Relaxed surfaces of ScCu2As2 (P-3m1)

Miller indices refer to the conventional cell with roughly a = 3.9 Å, c = 6.4 Å. A slab's termination, or an adsorbate's site, needn't be the most stable one. Unless it was free, the lattice is the bulk crystal's, which may come from another functional.

A (01-11) slab (6 As, 6 Cu and 3 Sc atoms), relaxed in RPBE:
15
Lattice="4.0381 0 0 -2.019 7.2733 0 0 0 22.9162" pbc="T T F"
As -0.001 5.576 7.844
Cu 2.018 4.38 8.223
Sc -0.001 0.094 8.578
As 2.017 1.975 8.602
Cu -0.003 3.183 9.275
Cu -0.002 5.792 10.321
As 2.018 6.968 11.231
Sc 2.019 1.681 11.458
As 0.001 3.668 11.685
Cu 2.021 4.844 12.595
Cu 0.003 0.18 13.641
As 2.021 1.388 14.314
Sc 0.001 3.269 14.338
Cu 0.001 6.256 14.693
As 2.02 5.06 15.073

A (01-11) slab with H added as an adsorbate (12 As, 12 Cu, 1 H and 6 Sc atoms), relaxed in RPBE with the first 16 atoms held:
31
Lattice="2.019 7.2733 0 -8.0762 0 0 0 0 22.9162" pbc="T T F"
As -4.039 5.576 6.594
As -0.001 5.576 6.594
Cu -6.058 4.38 6.973
Cu -2.02 4.38 6.973
Sc -4.039 0.094 7.328
Sc -0.001 0.094 7.328
As -6.059 1.975 7.352
As -2.021 1.975 7.352
Cu -4.041 3.183 8.025
Cu -0.003 3.183 8.025
Cu -4.04 5.792 9.071
Cu -0.002 5.792 9.071
As -6.058 6.968 9.981
As -2.02 6.968 9.981
Sc -6.057 1.681 10.208
Sc -2.019 1.681 10.208
Cu -6.06 4.505 9.708
As -3.973 3.635 10.508
As -0.067 3.624 10.507
Cu -2.019 4.954 11.422
Cu -4.048 0.293 12.339
Cu 0.006 0.173 12.401
As -6.07 1.411 13.1
As -2.011 1.361 13.1
Sc -3.991 3.226 13.13
Sc -0.055 3.214 13.126
Cu -3.956 6.23 13.276
Cu -0.095 6.196 13.265
As -6.057 5.137 13.682
As -2.032 5.001 13.931
H -6.061 5.396 15.198

A (01-11) slab (12 As, 12 Cu and 6 Sc atoms), relaxed in RPBE with the first 16 atoms held:
30
Lattice="2.019 7.2733 0 -8.0762 0 0 0 0 22.9162" pbc="T T F"
As -4.039 5.576 6.594
As -0.001 5.576 6.594
Cu -6.058 4.38 6.973
Cu -2.02 4.38 6.973
Sc -4.039 0.094 7.328
Sc -0.001 0.094 7.328
As -6.059 1.975 7.352
As -2.021 1.975 7.352
Cu -4.041 3.183 8.025
Cu -0.003 3.183 8.025
Cu -4.04 5.792 9.071
Cu -0.002 5.792 9.071
As -6.058 6.968 9.981
As -2.02 6.968 9.981
Sc -6.057 1.681 10.208
Sc -2.019 1.681 10.208
Cu -6.061 4.502 9.705
As -3.976 3.618 10.493
As -0.068 3.616 10.495
Cu -2.025 4.925 11.39
Cu -4.041 0.205 12.416
Cu 0.003 0.189 12.406
As -6.057 1.425 13.092
As -2.019 1.407 13.098
Sc -4.038 3.283 13.142
Sc -0.006 3.283 13.145
As -6.058 5.096 13.504
Cu -4.034 6.289 13.497
Cu -0.008 6.282 13.509
As -2.025 5.095 13.874

A (01-11) slab with CO added as an adsorbate (12 As, 1 C, 12 Cu, 1 O and 6 Sc atoms), relaxed in RPBE with the first 16 atoms held:
32
Lattice="2.019 7.2733 0 -8.0762 0 0 0 0 22.9162" pbc="T T F"
As -4.039 5.576 6.594
As -0.001 5.576 6.594
Cu -6.058 4.38 6.973
Cu -2.02 4.38 6.973
Sc -4.039 0.094 7.328
Sc -0.001 0.094 7.328
As -6.059 1.975 7.352
As -2.021 1.975 7.352
Cu -4.041 3.183 8.025
Cu -0.003 3.183 8.025
Cu -4.04 5.792 9.071
Cu -0.002 5.792 9.071
As -6.058 6.968 9.981
As -2.02 6.968 9.981
Sc -6.057 1.681 10.208
Sc -2.019 1.681 10.208
As -4.041 3.67 10.435
As -0.003 3.652 10.417
Cu -6.092 4.818 11.327
Cu -1.992 4.824 11.323
Cu -4.046 0.18 12.387
Cu 0.007 0.173 12.384
As -2.022 1.385 13.049
As -6.056 1.387 13.055
Sc -4.038 3.279 13.075
Sc -0.007 3.26 13.179
Cu -0.004 6.252 13.391
Cu -4.039 6.276 13.504
As -6.057 5.074 13.798
As -2.024 5.068 13.797
C 0.006 2.617 15.452
O 0.01 2.296 16.551

A (01-11) slab with CO added as an adsorbate (12 As, 1 C, 12 Cu, 1 O and 6 Sc atoms), relaxed in RPBE with the first 16 atoms held:
32
Lattice="2.019 7.2733 0 -8.0762 0 0 0 0 22.9162" pbc="T T F"
As -4.039 5.576 6.594
As -0.001 5.576 6.594
Cu -6.058 4.38 6.973
Cu -2.02 4.38 6.973
Sc -4.039 0.094 7.328
Sc -0.001 0.094 7.328
As -6.059 1.975 7.352
As -2.021 1.975 7.352
Cu -4.041 3.183 8.025
Cu -0.003 3.183 8.025
Cu -4.04 5.792 9.071
Cu -0.002 5.792 9.071
As -6.058 6.968 9.981
As -2.02 6.968 9.981
Sc -6.057 1.681 10.208
Sc -2.019 1.681 10.208
As -0.002 3.637 10.422
As -4.042 3.655 10.423
Cu -6.065 4.815 11.246
Cu -2.019 4.816 11.241
Cu -8.025 0.118 12.432
Cu -4.087 0.13 12.434
As -2.017 1.391 13.046
As -6.06 1.399 13.063
Sc -4.039 3.292 13.066
Sc -0.003 3.282 13.084
Cu -0.003 6.283 13.516
As -6.029 5.108 13.691
As -2.053 5.108 13.684
Cu -4.039 6.425 14.312
C -4.035 6.894 16.126
O -4.031 7.187 17.238

A (0001) slab (4 As, 4 Cu and 2 Sc atoms), relaxed in RPBE:
10
Lattice="4.0381 0 0 -2.019 3.4971 0 0 0 25.8631" pbc="T T F"
Cu 0 2.331 7.877
As 2.019 1.166 8.051
Sc 0 0 9.716
As 0 2.331 11.313
Cu 2.019 1.166 12.04
Cu 0 2.331 13.823
As 2.019 1.166 14.55
Sc 0 0 16.147
As 0 2.331 17.812
Cu 2.019 1.166 17.986

A (0001) slab with H added as an adsorbate (12 As, 12 Cu, 1 H and 6 Sc atoms), relaxed in RPBE with the first 15 atoms held:
31
Lattice="0 6.9942 0 -6.0571 3.4971 0 0 0 25.8631" pbc="T T F"
Cu -4.038 2.331 6.627
Cu 0 2.331 6.627
Cu -2.019 5.828 6.627
As -2.019 1.166 6.801
As -4.038 4.663 6.801
As 0 4.663 6.801
Sc 0 0 8.466
Sc -2.019 3.497 8.466
Sc -4.038 6.994 8.466
As -4.038 2.331 10.063
As 0 2.331 10.063
As -2.019 5.828 10.063
Cu -2.019 1.166 10.79
Cu -4.038 4.663 10.79
Cu 0 4.663 10.79
Cu -4.034 2.332 12.555
Cu 0 2.329 12.612
Cu -2.023 5.829 12.555
As -2.011 1.17 13.32
As -4.046 4.667 13.32
As 0 4.655 13.308
Sc -2.055 3.529 14.825
Sc 0 6.935 14.821
Sc -4.002 7.026 14.825
Cu -4.03 4.659 16.338
Cu -2.028 8.157 16.338
Cu 0 4.676 16.381
As -4.034 2.335 16.659
As 0 2.331 16.659
As -2.023 5.832 16.659
H 0 2.322 18.184

A (0001) slab with CO added as an adsorbate (12 As, 1 C, 12 Cu, 1 O and 6 Sc atoms), relaxed in RPBE with the first 15 atoms held:
32
Lattice="0 6.9942 0 -6.0571 3.4971 0 0 0 25.8631" pbc="T T F"
Cu -4.038 2.331 6.627
Cu 0 2.331 6.627
Cu -2.019 5.828 6.627
As -2.019 1.166 6.801
As -4.038 4.663 6.801
As 0 4.663 6.801
Sc 0 0 8.466
Sc -2.019 3.497 8.466
Sc -4.038 6.994 8.466
As -4.038 2.331 10.063
As 0 2.331 10.063
As -2.019 5.828 10.063
Cu -2.019 1.166 10.79
Cu -4.038 4.663 10.79
Cu 0 4.663 10.79
Cu -0.001 2.332 12.567
Cu -2 5.829 12.567
Cu -4.029 9.308 12.567
As -2.011 1.161 13.307
As -4.03 4.658 13.281
As -6.048 8.154 13.307
Sc -5.991 3.525 14.912
Sc -2.068 3.526 14.913
Sc -4.029 6.922 14.913
As -4.029 2.366 16.515
As -6.014 5.804 16.514
As -2.044 5.805 16.515
Cu -2.01 1.162 16.646
Cu -6.048 8.155 16.646
Cu -4.028 4.658 17.404
C -4.039 4.65 19.271
O -4.048 4.644 20.419

A (0001) slab (12 As, 12 Cu and 6 Sc atoms), relaxed in RPBE with the first 15 atoms held:
30
Lattice="0 6.9942 0 -6.0571 3.4971 0 0 0 25.8631" pbc="T T F"
Cu -4.038 2.331 6.627
Cu 0 2.331 6.627
Cu -2.019 5.828 6.627
As -2.019 1.166 6.801
As -4.038 4.663 6.801
As 0 4.663 6.801
Sc 0 0 8.466
Sc -2.019 3.497 8.466
Sc -4.038 6.994 8.466
As -4.038 2.331 10.063
As 0 2.331 10.063
As -2.019 5.828 10.063
Cu -2.019 1.166 10.79
Cu -4.038 4.663 10.79
Cu 0 4.663 10.79
Cu -4.038 2.332 12.566
Cu 0 2.331 12.566
Cu -2.019 5.828 12.566
As -2.019 1.166 13.295
As -4.038 4.663 13.296
As 0 4.663 13.295
Sc -2.017 3.496 14.899
Sc -4.038 6.996 14.899
Sc -0.002 6.993 14.899
As -4.038 2.331 16.562
As 0 2.331 16.563
As -2.019 5.829 16.563
Cu -2.019 1.166 16.737
Cu -4.038 4.663 16.734
Cu 0 4.663 16.737
